Relaxed structures from a DFT study of an adlayer of EtCp on Mo(110)

They can include metastable forms and reference structures, such as a clean host or a free molecule. Learned potentials proposed many of the starting structures, and made any amorphous part.

A slab (C35H45Mo64), relaxed in rev-vdW-DF2 with the first 32 atoms held:
144
Lattice="10.9074 0 0 -3.6358 10.2836 0 0 0 27.5" pbc="T T F"
Mo 0 0 6
Mo 2.727 0 6
Mo 5.454 0 6
Mo 8.181 0 6
Mo -0.909 2.571 6
Mo 1.818 2.571 6
Mo 4.545 2.571 6
Mo 7.272 2.571 6
Mo -1.818 5.142 6
Mo 0.909 5.142 6
Mo 3.636 5.142 6
Mo 6.363 5.142 6
Mo -2.727 7.713 6
Mo 0 7.713 6
Mo 2.727 7.713 6
Mo 5.454 7.713 6
Mo 0.909 1.285 8.226
Mo 3.636 1.285 8.226
Mo 6.363 1.285 8.226
Mo 9.089 1.285 8.226
Mo 0 3.856 8.226
Mo 2.727 3.856 8.226
Mo 5.454 3.856 8.226
Mo 8.181 3.856 8.226
Mo -0.909 6.427 8.226
Mo 1.818 6.427 8.226
Mo 4.545 6.427 8.226
Mo 7.272 6.427 8.226
Mo -1.818 8.998 8.226
Mo 0.909 8.998 8.226
Mo 3.636 8.998 8.226
Mo 6.363 8.998 8.226
Mo 9.976 2.544 10.428
Mo 1.804 2.567 10.44
Mo 0.016 7.7 10.448
Mo 2.743 7.739 10.438
Mo 1.825 10.276 10.435
Mo 0.008 0.008 10.464
Mo 8.174 0.011 10.468
Mo 4.526 2.558 10.483
Mo 7.264 2.577 10.47
Mo 0.918 5.144 10.457
Mo 3.648 5.139 10.465
Mo 6.347 5.112 10.478
Mo 9.084 5.145 10.463
Mo -2.705 7.697 10.456
Mo 5.462 7.707 10.485
Mo -0.888 10.279 10.456
Mo -0.027 3.865 12.526
Mo -1.746 8.997 12.534
Mo 9.121 1.347 12.643
Mo 3.573 1.368 12.589
Mo 8.179 3.804 12.625
Mo 1.839 6.419 12.554
Mo 7.398 6.542 12.645
Mo 6.338 8.975 12.604
Mo 0.907 1.244 12.662
Mo 6.377 1.247 12.694
Mo 5.492 3.912 12.705
Mo 4.537 6.402 12.658
Mo 0.921 9.043 12.738
Mo 3.656 8.956 12.704
Mo 2.696 3.83 12.796
Mo -0.793 6.363 12.822
H -3.201 9.109 14.054
H 7.897 5.116 14.193
H -1.11 7.881 14.249
H 5.713 6.503 14.281
C 7.503 8.011 14.435
C 4.773 0.658 14.466
C 6.923 4.565 14.526
H 6.027 10.114 14.482
C 0.873 3.683 14.566
C -0.041 4.871 14.592
C 5.647 5.39 14.598
C 2.266 5.539 14.628
C 0.844 6.06 14.606
C -2.072 7.262 14.567
C 10.213 0.788 14.732
C 2.392 9 14.737
C 6.141 1.108 14.801
H 3.93 1.338 14.757
C 3.293 10.162 14.774
C 2.249 4.084 14.895
C 0.992 9.497 14.851
H 1.448 0.023 15.044
H 0.509 2.782 15.044
H 3.011 6.155 15.132
H -0.898 4.79 15.267
H 0.636 6.891 15.277
H 2.671 8.088 15.27
H 4.256 10.1 15.277
C 0.594 0.585 15.419
H 6.354 1.979 15.427
H 8.377 1.794 15.559
C 9.417 1.534 15.71
C 6.964 8.063 15.767
C 7.123 4.075 15.862
H 2.633 2.352 16.049
C 5.242 5.326 15.976
C -1.984 6.932 15.964
H 6.04 8.575 16.043
C 2.856 3.427 16.112
H 3.946 3.528 16.121
H -0.797 9.518 16.076
H 7.99 3.499 16.168
C 0.268 9.256 16.166
H 4.397 5.87 16.392
H -1.15 6.407 16.423
H 0.286 8.189 16.431
C 0.528 1.147 16.678
C 6.096 4.495 16.715
C 7.831 7.447 16.67
C 10.149 1.744 16.868
H 4.436 0.843 17.187
C 0.879 10.039 17.34
H 1.325 1.128 17.424
H 1.144 3.879 17.381
C 2.239 3.991 17.399
H 2.457 5.066 17.51
H 1.946 9.797 17.472
H 5.242 3.057 18.011
H 9.195 3.326 17.976
C 5.88 3.958 18.105
H 7.761 1.248 18.214
C 9.654 2.338 18.155
C 7.651 7.452 18.158
H 2.621 3.474 18.294
H 0.357 9.789 18.277
H 6.596 7.236 18.389
H 6.84 3.586 18.496
H 7.818 8.489 18.507
H 8.448 5.468 18.579
H 4.356 5.407 18.726
H -0.397 2.518 18.826
H -1.275 6.777 18.774
C 8.639 1.422 18.856
C 8.575 6.506 18.92
H 9.091 0.441 19.071
C 5.24 4.897 19.131
H 5.946 5.663 19.472
H 8.29 1.857 19.805
H 4.915 4.33 20.016
H 8.373 6.538 20

A slab (C35H45Mo64), relaxed in rev-vdW-DF2 with the first 32 atoms held:
144
Lattice="10.9074 0 0 -3.6358 10.2836 0 0 0 27.5" pbc="T T F"
Mo 0 0 6
Mo 2.727 0 6
Mo 5.454 0 6
Mo 8.181 0 6
Mo -0.909 2.571 6
Mo 1.818 2.571 6
Mo 4.545 2.571 6
Mo 7.272 2.571 6
Mo -1.818 5.142 6
Mo 0.909 5.142 6
Mo 3.636 5.142 6
Mo 6.363 5.142 6
Mo -2.727 7.713 6
Mo 0 7.713 6
Mo 2.727 7.713 6
Mo 5.454 7.713 6
Mo 0.909 1.285 8.226
Mo 3.636 1.285 8.226
Mo 6.363 1.285 8.226
Mo 9.089 1.285 8.226
Mo 0 3.856 8.226
Mo 2.727 3.856 8.226
Mo 5.454 3.856 8.226
Mo 8.181 3.856 8.226
Mo -0.909 6.427 8.226
Mo 1.818 6.427 8.226
Mo 4.545 6.427 8.226
Mo 7.272 6.427 8.226
Mo -1.818 8.998 8.226
Mo 0.909 8.998 8.226
Mo 3.636 8.998 8.226
Mo 6.363 8.998 8.226
Mo 9.975 2.545 10.425
Mo 1.805 2.566 10.437
Mo 0.018 7.696 10.448
Mo 2.744 7.737 10.441
Mo 1.826 10.274 10.433
Mo 0.006 0.005 10.468
Mo 8.18 0.008 10.479
Mo 4.524 2.555 10.48
Mo 7.259 2.578 10.464
Mo 0.919 5.145 10.457
Mo 3.649 5.139 10.464
Mo 6.345 5.113 10.474
Mo 9.082 5.146 10.46
Mo -2.71 7.699 10.461
Mo 5.464 7.71 10.49
Mo -0.889 10.276 10.456
Mo -0.032 3.856 12.514
Mo -1.735 8.998 12.523
Mo 3.573 1.361 12.587
Mo 9.109 1.359 12.622
Mo 8.171 3.807 12.623
Mo 1.837 6.41 12.561
Mo 7.384 6.544 12.633
Mo 0.912 1.241 12.664
Mo 6.374 1.242 12.695
Mo 5.485 3.9 12.7
Mo 4.543 6.402 12.659
Mo 3.658 8.945 12.706
Mo 0.918 9.036 12.733
Mo 6.363 8.996 12.659
Mo 2.699 3.828 12.793
Mo -0.789 6.36 12.83
H -3.173 9.027 14.122
H 7.872 5.104 14.198
H 5.695 6.47 14.3
H -1.109 7.826 14.273
C 4.764 0.637 14.463
C 0.864 3.65 14.545
C 6.907 4.539 14.526
C 7.519 7.942 14.48
H 6.037 9.959 14.525
C -0.051 4.838 14.583
C 5.628 5.355 14.604
C 2.255 5.508 14.625
C 0.833 6.029 14.607
C -2.056 7.206 14.61
C 10.21 0.676 14.653
C 2.366 8.967 14.729
C 6.137 1.074 14.799
H 3.928 1.324 14.757
C 0.971 9.477 14.847
C 3.277 10.119 14.769
C 2.24 4.05 14.888
H 0.498 2.75 15.023
H -2.17 10.268 15.012
H 2.999 6.12 15.136
H -0.909 4.749 15.255
H 0.626 6.85 15.292
H 2.636 8.051 15.258
H 4.237 10.042 15.277
C 0.598 0.545 15.355
H 8.354 1.706 15.441
H 6.351 1.937 15.438
C 9.392 1.449 15.607
C 6.96 7.952 15.81
C 7.108 4.032 15.855
H 2.621 2.32 16.049
C 5.225 5.278 15.982
C -1.975 6.839 15.991
C 2.817 3.4 16.123
H 7.974 3.446 16.148
H 6.024 8.44 16.088
H -0.813 9.507 16.085
H 3.904 3.523 16.173
C 0.252 9.239 16.166
H 4.384 5.823 16.407
H 0.264 8.171 16.429
H -1.142 6.314 16.455
C 0.502 1.125 16.602
C 6.085 4.45 16.715
C 7.815 7.307 16.698
C 10.111 1.701 16.765
H 4.442 0.824 17.176
H 1.048 3.819 17.323
C 0.879 10.02 17.333
H 1.287 1.137 17.358
C 2.139 3.95 17.385
H 2.332 5.028 17.503
H 1.946 9.771 17.453
H 9.173 3.308 17.865
C 9.6 2.305 18.043
H 7.675 1.267 18.056
H 5.374 2.973 18.062
C 5.899 3.947 18.121
C 7.634 7.208 18.18
H 2.494 3.438 18.294
H 0.365 9.778 18.276
H 6.598 7.481 18.436
H 6.889 3.71 18.546
H 7.785 6.166 18.507
H -2.44 9.172 18.631
C 8.547 1.408 18.712
H -0.461 2.454 18.733
H 4.169 5.173 18.669
H -1.256 7.849 18.726
H 8.97 0.413 18.92
C -2.3 8.124 18.937
C 5.131 4.851 19.087
H 5.702 5.751 19.342
H 8.195 1.838 19.663
H 4.918 4.313 20.023
H -2.457 8.055 20.024

A slab (C35H45Mo64), relaxed in rev-vdW-DF2 with the first 32 atoms held:
144
Lattice="10.9074 0 0 -3.6358 10.2836 0 0 0 27.5" pbc="T T F"
Mo 0 0 6
Mo 2.727 0 6
Mo 5.454 0 6
Mo 8.181 0 6
Mo -0.909 2.571 6
Mo 1.818 2.571 6
Mo 4.545 2.571 6
Mo 7.272 2.571 6
Mo -1.818 5.142 6
Mo 0.909 5.142 6
Mo 3.636 5.142 6
Mo 6.363 5.142 6
Mo -2.727 7.713 6
Mo 0 7.713 6
Mo 2.727 7.713 6
Mo 5.454 7.713 6
Mo 0.909 1.285 8.226
Mo 3.636 1.285 8.226
Mo 6.363 1.285 8.226
Mo 9.089 1.285 8.226
Mo 0 3.856 8.226
Mo 2.727 3.856 8.226
Mo 5.454 3.856 8.226
Mo 8.181 3.856 8.226
Mo -0.909 6.427 8.226
Mo 1.818 6.427 8.226
Mo 4.545 6.427 8.226
Mo 7.272 6.427 8.226
Mo -1.818 8.998 8.226
Mo 0.909 8.998 8.226
Mo 3.636 8.998 8.226
Mo 6.363 8.998 8.226
Mo 9.971 2.541 10.422
Mo 7.267 2.596 10.449
Mo 9.086 5.149 10.445
Mo 0.007 0.002 10.473
Mo 5.464 0.015 10.45
Mo 8.19 0.002 10.467
Mo 1.823 2.542 10.459
Mo 4.513 2.578 10.458
Mo 0.926 5.143 10.457
Mo 6.341 5.122 10.471
Mo 3.648 5.151 10.455
Mo -2.714 7.697 10.468
Mo 0.016 7.7 10.458
Mo 2.746 7.746 10.461
Mo 5.456 7.716 10.499
Mo -0.893 10.277 10.456
Mo -0.055 3.831 12.486
Mo -1.766 8.996 12.522
Mo 6.369 1.245 12.571
Mo 9.117 1.317 12.617
Mo 8.145 3.831 12.625
Mo 1.837 6.381 12.578
Mo 7.405 6.533 12.605
Mo 0.91 1.238 12.656
Mo 3.665 1.303 12.684
Mo 5.462 3.917 12.679
Mo 4.545 6.415 12.66
Mo 0.903 9.005 12.711
Mo 3.627 9.009 12.733
Mo 6.323 9.008 12.681
Mo 2.711 3.809 12.765
Mo -0.789 6.316 12.836
H -3.172 9.033 14.118
H -1.097 7.803 14.195
H 5.782 6.447 14.315
H 7.766 4.86 14.38
C 0.858 3.513 14.483
C 7.527 7.925 14.464
C 5.227 1.166 14.587
C 6.745 4.384 14.61
C -0.061 4.712 14.572
C 2.248 5.369 14.572
C 0.825 5.898 14.609
C -2.043 7.188 14.577
H 5.877 9.984 14.616
C 4.073 0.26 14.72
C 6.446 0.28 14.654
C 5.618 5.383 14.69
C 10.135 0.637 14.781
C 2.232 3.912 14.843
C 2.345 9.193 14.926
H 0.507 2.602 14.957
C 0.906 9.207 14.981
H 3.1 0.588 15.096
H 8.414 2.037 15.149
H 5.252 2.113 15.134
H 3.014 5.947 15.074
H 7.292 0.632 15.245
H -0.911 4.618 15.254
H 0.638 6.676 15.354
H 4.056 7.928 15.374
C 9.343 1.624 15.528
H 0.316 8.48 15.54
H -2.423 9.996 15.488
C 0.412 0.431 15.639
C 6.989 7.917 15.805
C 6.747 3.754 15.913
C 3.138 8.305 15.862
C 5.143 5.341 16.033
C -1.92 6.847 15.962
H 2.514 2.25 16.128
C 2.777 3.318 16.115
H 3.866 3.383 16.148
H 2.524 7.429 16.115
H 6.057 8.395 16.103
H 7.39 2.939 16.22
H 4.384 6.001 16.447
H -1.081 6.316 16.41
C 9.984 1.964 16.712
C 7.861 7.279 16.68
C 0.285 1.197 16.775
C 5.814 4.342 16.763
H 4.25 9.829 16.995
H 1.055 4.015 17.239
C 3.517 9.026 17.166
C 2.149 4.005 17.334
H 2.479 5.053 17.412
H 8.86 3.649 17.47
H 0.997 1.227 17.601
H 2.627 9.473 17.638
C 9.509 2.839 17.838
H 3.962 8.314 17.879
H 4.778 3.046 18.098
C 5.525 3.86 18.16
C 7.689 7.152 18.162
H -0.531 3.327 18.311
H 2.407 3.496 18.276
H 6.655 7.42 18.43
H 7.872 1.544 18.5
H 7.839 6.101 18.466
H 6.434 3.385 18.56
H -1.195 7.79 18.69
H -2.389 9.107 18.652
H 4.172 5.48 18.759
C 8.774 2.02 18.913
C -2.238 8.053 18.927
C 5.024 4.91 19.155
H 9.423 1.218 19.297
H 5.813 5.625 19.417
H 8.474 2.653 19.762
H -2.375 7.955 20.014
H 4.689 4.426 20.085

A slab (C35H45Mo64), relaxed in rev-vdW-DF2 with the first 32 atoms held:
144
Lattice="10.9074 0 0 -3.6358 10.2836 0 0 0 27.5" pbc="T T F"
Mo 0 0 6
Mo 2.727 0 6
Mo 5.454 0 6
Mo 8.181 0 6
Mo -0.909 2.571 6
Mo 1.818 2.571 6
Mo 4.545 2.571 6
Mo 7.272 2.571 6
Mo -1.818 5.142 6
Mo 0.909 5.142 6
Mo 3.636 5.142 6
Mo 6.363 5.142 6
Mo -2.727 7.713 6
Mo 0 7.713 6
Mo 2.727 7.713 6
Mo 5.454 7.713 6
Mo 0.909 1.285 8.226
Mo 3.636 1.285 8.226
Mo 6.363 1.285 8.226
Mo 9.089 1.285 8.226
Mo 0 3.856 8.226
Mo 2.727 3.856 8.226
Mo 5.454 3.856 8.226
Mo 8.181 3.856 8.226
Mo -0.909 6.427 8.226
Mo 1.818 6.427 8.226
Mo 4.545 6.427 8.226
Mo 7.272 6.427 8.226
Mo -1.818 8.998 8.226
Mo 0.909 8.998 8.226
Mo 3.636 8.998 8.226
Mo 6.363 8.998 8.226
Mo 5.478 0.003 10.439
Mo 4.538 2.55 10.421
Mo 7.271 2.603 10.44
Mo 10.883 0.017 10.46
Mo 1.83 2.567 10.468
Mo 9.992 2.572 10.457
Mo 0.907 5.142 10.486
Mo 3.639 5.146 10.472
Mo 6.334 5.126 10.464
Mo 9.087 5.143 10.477
Mo 0.026 7.679 10.459
Mo 2.739 7.722 10.464
Mo 5.435 7.723 10.48
Mo 8.166 7.713 10.458
Mo -0.899 10.276 10.456
Mo 4.554 10.282 10.458
Mo -1.772 9.02 12.473
Mo 6.339 1.238 12.566
Mo 9.092 1.378 12.59
Mo -0.015 3.837 12.628
Mo 2.735 3.828 12.637
Mo 5.461 3.906 12.645
Mo 7.338 6.559 12.573
Mo 0.892 1.251 12.724
Mo 3.677 1.27 12.661
Mo 8.156 3.834 12.652
Mo 1.792 6.324 12.677
Mo -0.919 6.423 12.741
Mo 4.507 6.407 12.655
Mo 0.902 8.947 12.675
Mo 3.621 8.995 12.713
Mo 6.328 9.063 12.729
H 2.414 2.164 13.711
H -3.105 9.047 14.205
C 1.471 4.529 14.275
H -0.612 5.219 14.264
H -1.322 7.511 14.342
C 10.083 0.617 14.524
H 7.723 4.648 14.524
C 0.497 5.667 14.495
H 5.768 6.338 14.458
C 6.396 0.144 14.605
C 5.146 0.994 14.567
C 6.67 4.252 14.642
C -2.352 7.003 14.572
C 7.46 8.022 14.577
C 4.019 0.062 14.712
C 5.561 5.255 14.681
H 5.977 9.875 14.655
C 2.324 9.028 14.789
C 0.886 9.018 14.911
H 8.191 1.738 15.023
H 3.065 0.367 15.137
C 0.526 0.844 15.089
H 5.134 1.925 15.131
H 1.258 0.046 15.212
C 9.259 1.649 15.153
H 4.205 8.026 15.184
H 7.199 0.458 15.275
H 0.333 8.223 15.395
H 2.756 7.07 15.526
C 1.998 4.23 15.565
C 3.18 8.081 15.601
H 2.757 3.47 15.738
C 6.459 3.438 15.807
C 4.816 4.986 15.865
C 0.582 5.97 15.905
C 8.499 6.391 15.868
C 6.892 7.994 15.895
C 0.408 1.829 16.095
C 10.011 2.332 16.133
H 7.052 2.579 16.105
H -1.764 5.584 16.196
H 3.968 5.579 16.184
H 6.094 8.642 16.258
H -0.021 6.702 16.44
C 5.342 3.86 16.528
C 1.492 5.125 16.539
C 7.507 6.991 16.653
H 1.205 2.093 16.786
H 8.592 3.793 16.81
C 3.259 8.523 17.07
C 9.471 3.251 17.184
H 3.726 9.517 17.168
H -0.678 4.006 17.429
H 2.253 8.577 17.516
H 3.702 3.051 17.646
H 5.17 2.083 17.683
C 4.799 3.123 17.723
H 3.861 7.811 17.657
C 1.918 5.29 17.978
H 3.015 5.396 18.018
H 6.858 5.575 18.102
C 7.196 6.622 18.072
H 8.263 1.767 18.24
H 1.518 6.252 18.342
H 6.354 7.235 18.435
C 9.068 2.489 18.455
H 1.78 3.186 18.614
H -1.664 6.155 18.675
H 9.919 1.922 18.862
C 1.509 4.191 18.97
C 8.405 6.79 19.002
H -2.15 7.833 19.005
C 5.163 3.721 19.088
H 8.709 3.178 19.236
H 6.251 3.712 19.243
H 0.427 4.195 19.156
H 4.821 4.763 19.178
H 4.7 3.14 19.9
H 2.013 4.349 19.936
H 8.153 6.508 20.035
